Relaxed surfaces of Al2Zn4CuAg5 (Pmm2)

Miller indices refer to the conventional cell with roughly a = 4.4 Å, b = 8.5 Å, c = 4.8 Å. A slab's termination, or an adsorbate's site, needn't be the most stable one. Unless it was free, the lattice is the bulk crystal's, which may come from another functional.

A (001) slab (10 Ag, 4 Al, 2 Cu and 8 Zn atoms), relaxed in r2SCAN with the first 12 atoms held:
24
Lattice="4.4682 0 0 0 8.5417 0 0 0 22.3813" pbc="T T F"
Ag 0 1.486 6.065
Ag 0 7.056 6.065
Cu 0 4.271 6.23
Al 2.234 0 6.438
Zn 2.234 2.976 6.407
Zn 2.234 5.565 6.407
Al 0 0 8.332
Zn 0 2.936 8.313
Zn 0 5.605 8.313
Ag 2.234 1.43 8.966
Ag 2.234 7.111 8.966
Ag 2.234 4.271 9.121
Ag 0 1.479 10.775
Cu 0 4.271 10.763
Ag 0 7.063 10.775
Al 2.234 0 11.366
Zn 2.234 2.939 11.42
Zn 2.234 5.603 11.42
Al 0 0 13.25
Zn 0 2.915 13.194
Zn 0 5.626 13.194
Ag 2.234 1.435 13.672
Ag 2.234 7.107 13.672
Ag 2.234 4.271 13.797

A (001) slab (10 Ag, 4 Al, 2 Cu and 8 Zn atoms), relaxed in r2SCAN with the first 12 atoms held:
24
Lattice="4.4682 0 0 0 8.5417 0 0 0 22.3813" pbc="T T F"
Ag 2.234 4.271 6.053
Ag 2.234 1.434 6.189
Ag 2.234 7.108 6.189
Al 0 0 6.636
Zn 0 2.911 6.673
Zn 0 5.631 6.673
Zn 2.234 2.942 8.425
Zn 2.234 5.6 8.425
Al 2.234 0 8.496
Ag 0 1.491 9.121
Cu 0 4.271 9.063
Ag 0 7.051 9.121
Ag 2.234 4.271 10.766
Ag 2.234 1.425 10.95
Ag 2.234 7.117 10.95
Al 0 0 11.516
Zn 0 2.926 11.462
Zn 0 5.615 11.462
Al 2.234 0 13.453
Zn 2.234 2.98 13.456
Zn 2.234 5.562 13.456
Cu 0 4.271 13.558
Ag 0 1.497 13.769
Ag 0 7.045 13.769

A (001) slab with H added as an adsorbate (20 Ag, 8 Al, 4 Cu, 1 H and 16 Zn atoms), relaxed in r2SCAN with the first 24 atoms held:
49
Lattice="-8.9365 0 0 -4.4682 -8.5417 0 0 0 22.3813" pbc="T T F"
Ag -6.702 -4.271 6.053
Ag -2.234 -4.271 6.053
Ag -11.171 -7.108 6.189
Ag -6.702 -7.108 6.189
Ag -6.702 -1.434 6.189
Ag -2.234 -1.434 6.189
Al -4.468 0 6.636
Al 0 0 6.636
Zn -8.936 -5.631 6.673
Zn -4.468 -5.631 6.673
Zn -8.936 -2.911 6.673
Zn -4.468 -2.911 6.673
Zn -11.171 -5.6 8.425
Zn -6.702 -5.6 8.425
Zn -6.702 -2.942 8.425
Zn -2.234 -2.942 8.425
Al -6.702 0 8.496
Al -2.234 0 8.496
Ag -8.936 -7.051 9.121
Ag -4.468 -7.051 9.121
Cu -8.936 -4.271 9.063
Cu -4.468 -4.271 9.063
Ag -8.936 -1.491 9.121
Ag -4.468 -1.491 9.121
Ag -11.166 -4.271 10.796
Ag -6.722 -4.271 10.772
Ag -11.175 -7.124 10.94
Ag -2.238 -1.418 10.94
Ag -6.686 -7.121 10.992
Ag -6.686 -1.421 10.992
Al -8.913 -8.535 11.506
Zn -8.932 -5.623 11.456
Zn -4.463 -5.599 11.468
Zn -8.932 -2.918 11.456
Zn -4.463 -2.943 11.468
Al -8.913 -0.006 11.506
Zn -10.918 -5.667 13.404
Zn -1.982 -2.875 13.404
Al -10.975 -8.5 13.514
Zn -6.465 -5.549 13.523
Cu -8.641 -4.271 13.512
Zn -6.465 -2.993 13.523
Al -2.038 -0.041 13.514
Cu -4.222 -4.271 13.6
Ag -4.284 -7.075 13.759
Ag -8.668 -7.043 13.791
Ag -8.668 -1.498 13.791
Ag -4.284 -1.466 13.759
H -2.711 -4.271 14.311

A (001) slab with H added as an adsorbate (20 Ag, 8 Al, 4 Cu, 1 H and 16 Zn atoms), relaxed in r2SCAN with the first 24 atoms held:
49
Lattice="-8.9365 0 0 -4.4682 -8.5417 0 0 0 22.3813" pbc="T T F"
Ag -6.702 -4.271 6.053
Ag -2.234 -4.271 6.053
Ag -11.171 -7.108 6.189
Ag -6.702 -7.108 6.189
Ag -6.702 -1.434 6.189
Ag -2.234 -1.434 6.189
Al -4.468 0 6.636
Al 0 0 6.636
Zn -8.936 -5.631 6.673
Zn -4.468 -5.631 6.673
Zn -8.936 -2.911 6.673
Zn -4.468 -2.911 6.673
Zn -11.171 -5.6 8.425
Zn -6.702 -5.6 8.425
Zn -6.702 -2.942 8.425
Zn -2.234 -2.942 8.425
Al -6.702 0 8.496
Al -2.234 0 8.496
Ag -8.936 -7.051 9.121
Ag -4.468 -7.051 9.121
Cu -8.936 -4.271 9.063
Cu -4.468 -4.271 9.063
Ag -8.936 -1.491 9.121
Ag -4.468 -1.491 9.121
Ag -11.17 -4.272 10.817
Ag -6.716 -4.249 10.764
Ag -2.222 -1.41 10.946
Ag -11.164 -7.097 11.023
Ag -6.702 -7.114 10.963
Ag -6.688 -1.405 10.972
Zn -4.494 -5.59 11.397
Al -13.381 -8.531 11.513
Zn -8.913 -5.599 11.457
Zn -8.921 -2.906 11.46
Zn -4.46 -2.934 11.484
Al -4.44 -0.019 11.519
Zn -6.583 -5.544 13.443
Zn -10.916 -5.521 13.471
Zn -2.059 -2.914 13.461
Al -6.548 -0.024 13.499
Al -2.1 -0.011 13.491
Cu -4.294 -4.271 13.593
Cu -8.752 -4.242 13.569
Zn -6.534 -2.988 13.551
Ag -8.773 -7.056 13.778
Ag -4.351 -7.07 13.773
Ag -8.748 -1.485 13.789
Ag -4.307 -1.499 13.794
H -3.485 -5.442 14.444

A (001) slab with H added as an adsorbate (20 Ag, 8 Al, 4 Cu, 1 H and 16 Zn atoms), relaxed in r2SCAN with the first 24 atoms held:
49
Lattice="-8.9365 0 0 -4.4682 -8.5417 0 0 0 22.3813" pbc="T T F"
Ag -6.702 -4.271 6.053
Ag -2.234 -4.271 6.053
Ag -11.171 -7.108 6.189
Ag -6.702 -7.108 6.189
Ag -6.702 -1.434 6.189
Ag -2.234 -1.434 6.189
Al -4.468 0 6.636
Al 0 0 6.636
Zn -8.936 -5.631 6.673
Zn -4.468 -5.631 6.673
Zn -8.936 -2.911 6.673
Zn -4.468 -2.911 6.673
Zn -11.171 -5.6 8.425
Zn -6.702 -5.6 8.425
Zn -6.702 -2.942 8.425
Zn -2.234 -2.942 8.425
Al -6.702 0 8.496
Al -2.234 0 8.496
Ag -8.936 -7.051 9.121
Ag -4.468 -7.051 9.121
Cu -8.936 -4.271 9.063
Cu -4.468 -4.271 9.063
Ag -8.936 -1.491 9.121
Ag -4.468 -1.491 9.121
Ag -6.698 -4.271 10.781
Ag -2.238 -4.271 10.781
Ag -11.176 -7.127 10.951
Ag -6.697 -7.127 10.951
Ag -6.697 -1.415 10.951
Ag -2.239 -1.415 10.951
Al -8.936 -8.536 11.532
Zn -8.936 -5.619 11.463
Zn -4.468 -5.605 11.488
Zn -8.936 -2.923 11.463
Zn -4.468 -2.937 11.488
Al -8.936 -0.006 11.532
Zn -11.157 -5.565 13.474
Zn -6.716 -5.565 13.474
Zn -6.716 -2.976 13.474
Zn -2.221 -2.976 13.474
Al -6.702 0 13.49
Al -2.234 0 13.49
Cu -8.936 -4.271 13.57
Cu -4.468 -4.271 13.623
Ag -4.468 -7.059 13.785
Ag -8.936 -7.046 13.808
Ag -8.936 -1.495 13.808
Ag -4.468 -1.483 13.785
H -4.468 -4.271 15.126

A (001) slab with CO added as an adsorbate (20 Ag, 8 Al, 1 C, 4 Cu, 1 O and 16 Zn atoms), relaxed in r2SCAN with the first 24 atoms held:
50
Lattice="-8.9365 0 0 -4.4682 -8.5417 0 0 0 22.3813" pbc="T T F"
Ag -6.702 -4.271 6.053
Ag -2.234 -4.271 6.053
Ag -11.171 -7.108 6.189
Ag -6.702 -7.108 6.189
Ag -6.702 -1.434 6.189
Ag -2.234 -1.434 6.189
Al -4.468 0 6.636
Al 0 0 6.636
Zn -8.936 -5.631 6.673
Zn -4.468 -5.631 6.673
Zn -8.936 -2.911 6.673
Zn -4.468 -2.911 6.673
Zn -11.171 -5.6 8.425
Zn -6.702 -5.6 8.425
Zn -6.702 -2.942 8.425
Zn -2.234 -2.942 8.425
Al -6.702 0 8.496
Al -2.234 0 8.496
Ag -8.936 -7.051 9.121
Ag -4.468 -7.051 9.121
Cu -8.936 -4.271 9.063
Cu -4.468 -4.271 9.063
Ag -8.936 -1.491 9.121
Ag -4.468 -1.491 9.121
Ag -11.166 -4.271 10.741
Ag -6.707 -4.271 10.741
Ag -11.19 -7.119 10.954
Ag -6.683 -7.119 10.955
Ag -6.683 -1.423 10.955
Ag -2.253 -1.423 10.954
Al -8.937 -8.525 11.517
Zn -8.937 -5.617 11.464
Zn -8.937 -2.924 11.464
Al -8.937 -0.016 11.517
Zn -4.468 -5.557 11.583
Zn -4.468 -2.984 11.584
Zn -11.158 -5.564 13.425
Zn -6.715 -5.564 13.425
Zn -6.715 -2.978 13.425
Zn -2.222 -2.978 13.425
Al -6.702 0 13.48
Al -2.234 0 13.48
Cu -8.936 -4.271 13.565
Ag -4.468 -7.085 13.773
Ag -8.936 -7.042 13.798
Ag -8.936 -1.5 13.797
Ag -4.468 -1.456 13.774
Cu -4.468 -4.271 13.872
C -4.469 -4.274 15.725
O -4.47 -4.277 16.864

A (001) slab with CO added as an adsorbate (20 Ag, 8 Al, 1 C, 4 Cu, 1 O and 16 Zn atoms), relaxed in r2SCAN with the first 24 atoms held:
50
Lattice="-8.9365 0 0 -4.4682 -8.5417 0 0 0 22.3813" pbc="T T F"
Ag -8.936 -7.056 6.065
Ag -4.468 -7.056 6.065
Ag -8.936 -1.486 6.065
Ag -4.468 -1.486 6.065
Cu -8.936 -4.271 6.23
Cu -4.468 -4.271 6.23
Zn -11.171 -5.565 6.407
Zn -6.702 -5.565 6.407
Zn -6.702 -2.976 6.407
Zn -2.234 -2.976 6.407
Al -6.702 0 6.438
Al -2.234 0 6.438
Zn -8.936 -5.605 8.313
Zn -4.468 -5.605 8.313
Zn -8.936 -2.936 8.313
Zn -4.468 -2.936 8.313
Al -4.468 0 8.332
Al 0 0 8.332
Ag -11.171 -7.111 8.966
Ag -6.702 -7.111 8.966
Ag -6.702 -1.43 8.966
Ag -2.234 -1.43 8.966
Ag -6.702 -4.271 9.121
Ag -2.234 -4.271 9.121
Cu -8.929 -4.271 10.742
Cu -4.475 -4.271 10.742
Ag -8.948 -7.064 10.783
Ag -4.456 -7.064 10.783
Ag -8.949 -1.478 10.783
Ag -4.455 -1.478 10.783
Al -6.702 -8.529 11.366
Zn -6.702 -5.605 11.42
Zn -6.702 -2.936 11.42
Al -6.702 -0.014 11.365
Zn -11.17 -5.557 11.488
Zn -2.234 -2.986 11.491
Zn -8.935 -5.614 13.197
Zn -4.469 -5.614 13.197
Zn -8.935 -2.925 13.199
Zn -4.468 -2.926 13.2
Al -4.468 0 13.282
Al 0.001 0 13.282
Ag -11.17 -7.121 13.656
Ag -6.702 -7.102 13.69
Ag -6.702 -1.439 13.691
Ag -2.233 -1.419 13.659
Ag -6.702 -4.27 13.802
Ag -2.233 -4.27 14
C -11.172 -4.348 16.147
O -11.178 -4.461 17.273
